Relaxed structures from a DFT study of SiH2Cl adsorbed on Ru/Si-terminated CsCl-type RuSi(110)

They can include metastable forms and reference structures, such as a clean host or a free molecule. Learned potentials proposed many of the starting structures, and made any amorphous part.

A slab (ClH2Ru32Si33), relaxed in rev-vdW-DF2 with the first 32 atoms held:
68
Lattice="10.1525 0 0 -3.3842 9.5719 0 0 0 22.5" pbc="T T F"
Ru 0.846 1.196 6
Si 3.384 1.196 6
Ru 5.922 1.196 6
Si 8.46 1.196 6
Si 0 3.59 6
Ru 2.538 3.59 6
Si 5.076 3.59 6
Ru 7.614 3.59 6
Ru -0.846 5.982 6
Si 1.692 5.982 6
Ru 4.23 5.982 6
Si 6.768 5.982 6
Si -1.692 8.375 6
Ru 0.846 8.375 6
Si 3.384 8.375 6
Ru 5.922 8.375 6
Si 0 0 8.072
Ru 2.538 0 8.072
Si 5.076 0 8.072
Ru 7.614 0 8.072
Ru -0.846 2.393 8.072
Si 1.692 2.393 8.072
Ru 4.23 2.393 8.072
Si 6.768 2.393 8.072
Si -1.692 4.786 8.072
Ru 0.846 4.786 8.072
Si 3.384 4.786 8.072
Ru 5.922 4.786 8.072
Ru -2.538 7.179 8.072
Si 0 7.179 8.072
Ru 2.538 7.179 8.072
Si 5.076 7.179 8.072
Ru 0.807 1.224 10.13
Ru 5.928 1.198 10.087
Ru 2.529 3.599 10.109
Ru 7.655 3.561 10.132
Ru -0.833 5.977 10.111
Si 1.712 6.01 10.148
Ru 4.23 5.984 10.084
Ru 0.847 8.377 10.083
Ru 5.92 8.383 10.088
Si 3.395 1.19 10.182
Si 8.443 1.171 10.181
Si 0.008 3.597 10.21
Si 5.075 3.591 10.181
Si 6.757 5.992 10.182
Si -1.691 8.377 10.181
Si 3.381 8.372 10.178
Ru 4.262 2.389 12.126
Ru 5.897 4.784 12.123
Ru 2.521 7.157 12.115
Ru 7.596 7.209 12.126
Ru -0.84 9.545 12.123
Ru 4.214 9.553 12.126
Si 1.771 2.359 12.203
Ru 0.826 4.753 12.204
Si 8.402 4.852 12.193
Si 0.002 0.011 12.278
Ru -0.84 2.388 12.285
Si 6.78 2.4 12.268
Si 3.359 4.759 12.322
Si -0.021 7.139 12.322
Si 5.068 7.162 12.269
Si 1.678 9.559 12.266
H 9.22 2.355 14.001
Si 0.072 3.765 14.238
H -0.887 4.43 15.17
Cl 1.427 2.853 15.554

A slab (ClH2Ru32Si33), relaxed in rev-vdW-DF2 with the first 32 atoms held:
68
Lattice="10.1525 0 0 -3.3842 9.5719 0 0 0 22.5" pbc="T T F"
Ru 0.846 1.196 6
Si 3.384 1.196 6
Ru 5.922 1.196 6
Si 8.46 1.196 6
Si 0 3.59 6
Ru 2.538 3.59 6
Si 5.076 3.59 6
Ru 7.614 3.59 6
Ru -0.846 5.982 6
Si 1.692 5.982 6
Ru 4.23 5.982 6
Si 6.768 5.982 6
Si -1.692 8.375 6
Ru 0.846 8.375 6
Si 3.384 8.375 6
Ru 5.922 8.375 6
Si 0 0 8.072
Ru 2.538 0 8.072
Si 5.076 0 8.072
Ru 7.614 0 8.072
Ru -0.846 2.393 8.072
Si 1.692 2.393 8.072
Ru 4.23 2.393 8.072
Si 6.768 2.393 8.072
Si -1.692 4.786 8.072
Ru 0.846 4.786 8.072
Si 3.384 4.786 8.072
Ru 5.922 4.786 8.072
Ru -2.538 7.179 8.072
Si 0 7.179 8.072
Ru 2.538 7.179 8.072
Si 5.076 7.179 8.072
Ru 0.874 1.18 10.117
Ru 5.902 1.214 10.112
Ru 2.561 3.576 10.112
Ru 7.619 3.588 10.089
Ru -0.847 5.99 10.087
Ru 4.228 5.987 10.089
Ru 0.821 8.396 10.117
Ru 5.93 8.377 10.087
Si 3.373 1.18 10.21
Si 8.462 1.198 10.181
Si -0.006 3.59 10.184
Si 5.093 3.613 10.164
Si 1.693 5.984 10.181
Si 6.767 5.98 10.172
Si -1.701 8.363 10.202
Si 3.387 8.37 10.184
Ru 9.299 2.384 12.13
Ru 0.835 4.803 12.121
Ru 5.916 4.777 12.116
Ru 7.593 7.149 12.126
Ru 2.532 7.169 12.13
Ru 4.25 9.568 12.121
Si 5.135 0.001 12.222
Si 1.674 2.449 12.222
Ru 4.218 2.375 12.222
Si -0.009 7.168 12.247
Ru -0.851 9.565 12.216
Si 6.76 9.56 12.247
Si 6.757 2.373 12.282
Si 3.369 4.769 12.282
Si 8.459 4.765 12.274
Si 5.057 7.17 12.274
Si 3.977 2.032 14.567
Cl 2.698 0.227 14.766
H 5.144 1.603 15.401
H 3.187 2.991 15.403
